Tetragonal Sc2PBr3 from first principles

The formula and the starting structure were drawn at random, so another structure may well be more stable.

We optimised the atoms and lattice with plane-wave PBE in GPAW, keeping the symmetry. We then ran r2SCAN (VASP) on the result. For comparison we relaxed it with the machine-learned potential PET-MAD-S 1.6.

Computing times, on virtual CPUs of a shared server
Method | k-points | One run
PBE (GPAW) | 7×7×7 | 4.2 min on 2 CPUs
r2SCAN (VASP) | 7×7×7 | not given
PET-MAD-S 1.6 | n/a | under 1 s on 1 CPU
One run is the wall time to compute the 6-atom cell from scratch, at fixed geometry with those k-points, plus any analysis of its bands, orbitals and charges, which differs between methods.

The density of states is a broadened average over interpolated bands, and can be 20% or more from the value at the Fermi level itself. The formation energy's elemental references include the Br2 molecule and orthorhombic P.

data_Sc2PBr3
_symmetry_space_group_name_H-M 'P4/mmm'
_symmetry_Int_Tables_number 123
_cell_length_a 5.375
_cell_length_b 5.375
_cell_length_c 5.316
_cell_angle_alpha 90
_cell_angle_beta 90
_cell_angle_gamma 90
loop_
_atom_site_label
_atom_site_fract_x
_atom_site_fract_y
_atom_site_fract_z
P1 0.5 0.5 0
Sc1 0 0.5 0
Br1 0 0.5 0.5
Br2 0 0 0

Formation energy (eV/atom): PBE gives −1.347, PET-MAD-S 1.6 gives −1.599
Volume per atom (Å³): PBE gives 25.60, PET-MAD-S 1.6 gives 25.58
Bulk modulus (GPa): PBE gives 54, PET-MAD-S 1.6 gives 61
Density of states within 0.4 eV of E_F (states/eV per atom): PBE gives 0.34, r2SCAN gives 0.29
Shear modulus (GPa): PBE gives 32, PET-MAD-S 1.6 gives 39

It has no band gap in PBE, and the states at the Fermi level are mainly Sc d, P p and Br p. Local-orbital LDA in the program CP2K disagrees on the volume per atom, giving 23.65 Å³.

At 0 K, PBE finds no imaginary vibration at the zone centre.